Relaxed structures from a DFT study of these cases:
- solid Zr(C15H28N3)(hmds)(NMe2)2 (C15H28N3 has SMILES CN(C)C(=NC1CCCCC1)[N-]C1CCCCC1); molecular crystal, 2 formula units per primitive cell
- gaseous Zr(C15H28N3)(hmds)(NMe2)2 (C15H28N3 has SMILES CN(C)C(=NC1CCCCC1)[N-]C1CCCCC1); 2 formula units per primitive cell

They can include metastable forms, forms that only their symmetry keeps from distorting, and reference structures, such as a clean host or a free molecule. Many lattices were held, and may come from another functional.

The crystal (ZrSi2C25H58N6), relaxed in rev-vdW-DF2 with the lattice free:
{"group": "P-1", "cell": {"a": 8.899, "b": 11.419, "c": 16.203, "alpha": 89.52, "beta": 76.1, "gamma": 88.89}, "sites": [["C", "2i", 0.0057, 0.8735, 0.7075], ["C", "2i", 0.0094, 0.7005, 0.0135], ["C", "2i", 0.015, 0.8133, 0.063], ["C", "2i", 0.0255, 0.8733, 0.6109], ["C", "2i", 0.0647, 0.7155, 0.3373], ["C", "2i", 0.0912, 0.0201, 0.2521], ["C", "2i", 0.1277, 0.1726, 0.863], ["C", "2i", 0.1317, 0.1198, 0.4121], ["C", "2i", 0.1416, 0.3051, 0.0159], ["C", "2i", 0.1426, 0.5196, 0.7836], ["C", "2i", 0.2167, 0.617, 0.4204], ["C", "2i", 0.229, 0.014, 0.3707], ["C", "2i", 0.2503, 0.0146, 0.2736], ["C", "2i", 0.2758, 0.4005, 0.2428], ["C", "2i", 0.2782, 0.1741, 0.8936], ["C", "2i", 0.2834, 0.2889, 0.9412], ["C", "2i", 0.305, 0.4464, 0.603], ["C", "2i", 0.3131, 0.6272, 0.1442], ["C", "2i", 0.3293, 0.1129, 0.6359], ["C", "2i", 0.3341, 0.9083, 0.8753], ["C", "2i", 0.4011, 0.665, 0.678], ["C", "2i", 0.4113, 0.0921, 0.0915], ["C", "2i", 0.4463, 0.572, 0.9024], ["C", "2i", 0.4638, 0.819, 0.4751], ["C", "2i", 0.4834, 0.9316, 0.18], ["H", "2i", 0.012, 0.6307, 0.3281], ["H", "2i", 0.0156, 0.2413, 0.6075], ["H", "2i", 0.0177, 0.6242, 0.0548], ["H", "2i", 0.0192, 0.8895, 0.0196], ["H", "2i", 0.0288, 0.9395, 0.276], ["H", "2i", 0.0518, 0.2079, 0.2652], ["H", "2i", 0.0642, 0.5802, 0.7599], ["H", "2i", 0.0686, 0.7702, 0.2807], ["H", "2i", 0.0859, 0.434, 0.7946], ["H", "2i", 0.0907, 0.7941, 0.5828], ["H", "2i", 0.0955, 0.9492, 0.5827], ["H", "2i", 0.1057, 0.0208, 0.1824], ["H", "2i", 0.1102, 0.694, 0.9585], ["H", "2i", 0.1153, 0.1155, 0.4818], ["H", "2i", 0.12, 0.8732, 0.7231], ["H", "2i", 0.1206, 0.0907, 0.8287], ["H", "2i", 0.1215, 0.815, 0.0867], ["H", "2i", 0.1308, 0.2448, 0.8166], ["H", "2i", 0.1418, 0.2357, 0.0642], ["H", "2i", 0.1478, 0.3893, 0.048], ["H", "2i", 0.1495, 0.6523, 0.4824], ["H", "2i", 0.1534, 0.5522, 0.8458], ["H", "2i", 0.1645, 0.532, 0.4108], ["H", "2i", 0.173, 0.9315, 0.3969], ["H", "2i", 0.1904, 0.4387, 0.297], ["H", "2i", 0.1931, 0.6354, 0.1822], ["H", "2i", 0.1956, 0.2012, 0.3909], ["H", "2i", 0.2123, 0.372, 0.1958], ["H", "2i", 0.2145, 0.4986, 0.5826], ["H", "2i", 0.245, 0.1431, 0.5993], ["H", "2i", 0.2649, 0.9535, 0.8368], ["H", "2i", 0.2661, 0.9033, 0.942], ["H", "2i", 0.268, 0.3548, 0.6102], ["H", "2i", 0.2721, 0.1178, 0.7039], ["H", "2i", 0.2747, 0.1016, 0.9398], ["H", "2i", 0.2883, 0.3614, 0.8952], ["H", "2i", 0.3082, 0.6003, 0.0796], ["H", "2i", 0.3114, 0.0966, 0.2501], ["H", "2i", 0.3147, 0.0341, 0.0906], ["H", "2i", 0.3153, 0.7117, 0.6501], ["H", "2i", 0.3277, 0.322, 0.2655], ["H", "2i", 0.3352, 0.5966, 0.4271], ["H", "2i", 0.3441, 0.0136, 0.3853], ["H", "2i", 0.3562, 0.0191, 0.6198], ["H", "2i", 0.3568, 0.8177, 0.8513], ["H", "2i", 0.3592, 0.7659, 0.4923], ["H", "2i", 0.3633, 0.7156, 0.1369], ["H", "2i", 0.3641, 0.175, 0.1233], ["H", "2i", 0.3672, 0.5147, 0.9469], ["H", "2i", 0.375, 0.6398, 0.8803], ["H", "2i", 0.3913, 0.2911, 0.9634], ["H", "2i", 0.4111, 0.4493, 0.5512], ["H", "2i", 0.4121, 0.7151, 0.7341], ["H", "2i", 0.4306, 0.9095, 0.4979], ["H", "2i", 0.4527, 0.2151, 0.4891], ["H", "2i", 0.4706, 0.1133, 0.025], ["H", "2i", 0.4811, 0.3834, 0.0615], ["H", "2i", 0.4863, 0.333, 0.3688], ["N", "2i", 0.2178, 0.6987, 0.351], ["N", "2i", 0.3455, 0.9137, 0.2342], ["N", "2i", 0.4149, 0.1585, 0.8231], ["N", "2i", 0.4685, 0.1829, 0.6158], ["N", "2i", 0.4715, 0.4272, 0.7436], ["N", "2i", 0.4797, 0.9672, 0.868], ["Si", "2i", 0.3369, 0.5092, 0.7046], ["Si", "2i", 0.4251, 0.5101, 0.1898], ["Zr", "2i", 0.4414, 0.7469, 0.2905]]}

A free molecule (25 C, 58 H, 6 N, 2 Si and 1 Zr atoms), relaxed in rev-vdW-DF2:
92
pbc="F F F"
H 0.776 0.282 4.973
H 1.326 1.884 4.396
H 1.737 0.405 3.473
H -2.252 1.64 3.285
H -1.182 2.491 4.431
H -1.76 0.842 4.811
H 1.436 -4.308 -0.635
H -0.309 -3.921 -0.544
H 0.596 -4.309 0.939
H 2.05 -2.647 1.953
H 2.467 -1.176 1.028
H 3.04 -2.776 0.471
H -3.705 -0.995 -2.186
H -3.486 -0.434 -0.503
H -3.816 -2.161 -0.842
H 3.713 3.454 -0.895
H 4.186 4.723 0.246
H -4.56 -3.39 2.156
H -4.656 -3.769 3.885
H 1.791 4.982 -0.508
H 1.907 4.729 1.241
H 3.835 3.191 2.166
H 4.955 2.448 1.014
H -4.012 -1.431 4.462
H -5.435 -1.422 3.408
H -2.47 -4.534 2.887
H -2.226 -3.324 4.156
H 0.092 3.309 0.281
H 1.241 2.562 -0.85
H 3.243 0.804 1.819
H 3.11 1.052 0.069
H -3.771 0.289 2.647
H -3.993 -0.966 1.422
H -0.785 -2.792 2.199
H -2.187 -2.792 1.116
H 1.362 2.405 2.185
H -1.727 -0.917 3.478
H 3 2.173 -3.375
H 4.236 0.934 -3.701
H 3.788 1.322 -2.026
H 0.953 -1.278 -5.062
H 2.616 -0.78 -5.461
H 1.309 0.423 -5.449
H 3.327 -1.6 -1.464
H 3.778 -1.955 -3.145
H 2.259 -2.602 -2.473
H -2.769 1.705 -1.781
H -1.633 2.988 -1.304
H -1.628 1.446 -0.458
H 0.891 3.445 -2.839
H -0.559 3.6 -3.859
H 0.848 2.695 -4.453
H -1.035 0.249 -5.054
H -2.256 1.461 -4.6
H -2.278 -0.145 -3.842
H -1.902 -3.456 -2.097
H -0.414 -2.531 -2.444
H -1.914 -2.143 -3.314
N -0.264 0.995 3.291
N 0.974 -2.382 0.138
N 0.624 0.777 1.073
N -1.331 -0.248 1.518
N -1.849 -1.481 -1.285
N 0.65 0.222 -2.196
C 0.956 0.894 4.067
C -1.424 1.506 3.991
C 0.657 -3.787 -0.04
C 2.186 -2.234 0.929
C -3.271 -1.258 -1.197
C 3.536 3.842 0.124
C -4.128 -3.145 3.145
C 2.063 4.238 0.261
C 3.906 2.763 1.147
C -4.358 -1.659 3.436
C -2.633 -3.472 3.137
C 1.147 3.016 0.152
C 2.978 1.548 1.049
C -3.6 -0.78 2.435
C -1.867 -2.581 2.154
C 1.502 1.943 1.189
C -2.096 -1.09 2.447
C 3.388 1.197 -3.045
C 1.695 -0.473 -4.937
C 2.927 -1.726 -2.481
C -1.734 1.902 -1.459
C 0.248 2.911 -3.555
C -1.615 0.65 -4.211
C -0.336 0.521 1.984
Si 2.08 -0.166 -3.111
C -1.511 -2.44 -2.324
Si -0.53 1.344 -2.83
Zr -0.116 -0.724 -0.43

A free molecule (25 C, 58 H, 6 N, 2 Si and 1 Zr atoms), relaxed in rev-vdW-DF2:
92
pbc="F F F"
H -2.248 3.626 2.623
H -3.397 2.264 2.78
H -2.602 2.6 1.207
H -0.145 0.989 4.18
H -1.79 1.482 4.663
H -0.544 2.726 4.353
H -1.087 3.349 -1.73
H -1.728 1.684 -1.652
H -1.15 2.348 -3.209
H 1.328 2.639 -3.534
H 2.408 2.283 -2.152
H 1.315 3.691 -2.093
H 4.064 -1.485 0.357
H 3.08 -0.531 1.507
H 4.402 0.25 0.585
H -4.036 -3.273 0.532
H -5.613 -2.757 1.147
H 4.703 3.175 2.217
H 4.415 4.685 3.098
H -3.86 -2.781 2.961
H -4.522 -1.158 2.71
H -5.274 -0.473 0.26
H -5.042 -1.644 -1.047
H 2.48 3.655 4.287
H 3.932 2.671 4.532
H 3.44 4.765 0.774
H 2.192 4.935 2.017
H -2.027 -1.058 2.895
H -1.868 -2.208 1.553
H -3.272 0.14 -1.053
H -2.562 -1.463 -0.828
H 1.973 1.214 3.975
H 3.214 1.112 2.721
H 1.42 3.347 0.268
H 2.869 2.35 0.473
H -3.222 0.521 1.385
H 0.747 2.917 2.59
H -2.896 -2.077 -3.129
H -2.578 -1.382 -4.737
H -2.608 -0.33 -3.303
H 1.026 -3.42 -4.409
H -0.457 -3.2 -5.362
H -0.51 -4.127 -3.849
H 0.249 0.716 -4.166
H 0.022 -0.365 -5.564
H 1.502 -0.476 -4.59
H 1.906 -2.568 1.031
H 0.421 -3.391 1.548
H 0.409 -1.653 1.328
H -1.994 -3.688 -0.328
H -0.896 -5.087 -0.288
H -1.482 -4.457 -1.845
H 1.627 -4.537 -2.476
H 2.073 -4.811 -0.776
H 2.716 -3.397 -1.645
H 4.059 0.427 -1.97
H 2.487 -0.102 -2.623
H 3.641 -1.315 -2.016
N -1.339 1.731 2.634
N 0.376 1.807 -1.821
N -1.231 0.33 0.691
N 0.715 1.087 1.541
N 2.632 -0.187 -0.51
N 0.055 -1.563 -1.804
C -2.457 2.589 2.295
C -0.927 1.741 4.022
C -0.954 2.316 -2.116
C 1.403 2.635 -2.426
C 3.581 -0.498 0.53
C -4.587 -2.407 0.942
C 3.912 3.802 2.67
C -3.909 -1.95 2.238
C -4.609 -1.282 -0.099
C 3.208 3 3.769
C 2.921 4.224 1.583
C -2.504 -1.404 1.961
C -3.211 -0.709 -0.35
C 2.477 1.789 3.181
C 2.17 3.019 1.007
C -2.555 -0.247 0.949
C 1.461 2.218 2.11
C -2.304 -1.323 -3.671
C -0.06 -3.248 -4.334
C 0.415 -0.306 -4.534
C 0.814 -2.588 0.901
C -1.143 -4.164 -0.839
C 1.825 -4.033 -1.519
C -0.617 1.057 1.65
Si -0.447 -1.607 -3.474
C 3.229 -0.299 -1.831
Si 0.36 -3.019 -0.899
Zr 0.588 0.147 -0.624
